Relaxed structures from a DFT study of the fcc Cu(111) / 7.5 S atoms per nm² / fcc Cu(111) junction

They can include metastable forms and reference structures, such as a clean host or a free molecule. Learned potentials proposed many of the starting structures, and made any amorphous part.

One of the parted halves (Cu65S3), relaxed in r2SCAN with the first 24 atoms held:
68
Lattice="8.7585 0 0 -4.3793 7.5851 0 0 0 34" pbc="T T F"
Cu 0.634 1.084 25.145
Cu 5.014 1.084 25.145
Cu 2.824 2.349 25.145
Cu 7.203 2.349 25.145
Cu 0.634 3.613 25.145
Cu 5.014 3.613 25.145
Cu -1.555 4.877 25.145
Cu 2.824 4.877 25.145
Cu 0.634 6.141 25.145
Cu 5.014 6.141 25.145
Cu -1.555 7.405 25.145
Cu 2.824 7.405 25.145
Cu 2.094 1.084 27.209
Cu 6.473 1.084 27.209
Cu -0.096 2.349 27.209
Cu 4.284 2.349 27.209
Cu 2.094 3.613 27.209
Cu 6.473 3.613 27.209
Cu -0.096 4.877 27.209
Cu 4.284 4.877 27.209
Cu -2.285 6.141 27.209
Cu 2.094 6.141 27.209
Cu -0.096 7.405 27.209
Cu 4.284 7.405 27.209
S 7.344 0.973 15.674
Cu 5.814 2.158 16.822
Cu 3.272 0.873 16.95
S 3.798 3.035 16.934
Cu -4.273 7.435 16.861
S -2.249 6.506 17.029
Cu -0.351 2.355 17.079
Cu 1.741 7.264 17.062
Cu -1.535 4.844 18.8
Cu 2.788 2.371 18.938
Cu 5.014 3.588 18.879
Cu 2.82 4.911 18.86
Cu 5.051 6.137 18.946
Cu 5.054 1.001 18.971
Cu 0.645 1.128 19.008
Cu 0.608 3.618 18.952
Cu 0.689 6.109 18.952
Cu 7.174 2.351 19.063
Cu -1.509 7.365 19.069
Cu 2.912 7.383 19.073
Cu 2.131 1.095 21.035
Cu 4.3 2.339 20.995
Cu 2.102 3.613 20.995
Cu 6.448 3.639 20.985
Cu -0.109 4.878 20.992
Cu 4.286 4.875 20.955
Cu -2.268 6.117 21.033
Cu 2.107 6.109 21.033
Cu 6.487 1.08 21.069
Cu -0.079 2.342 21.056
Cu -0.075 7.396 21.052
Cu 4.329 7.397 21.057
Cu 3.571 1.092 23.1
Cu 7.944 1.084 23.105
Cu 1.374 2.353 23.094
Cu 5.747 2.357 23.087
Cu -0.833 3.613 23.067
Cu 3.561 3.615 23.063
Cu 1.362 4.87 23.076
Cu 5.739 4.879 23.082
Cu -0.82 6.138 23.094
Cu 3.56 6.134 23.087
Cu -2.998 7.406 23.093
Cu 1.376 7.394 23.093
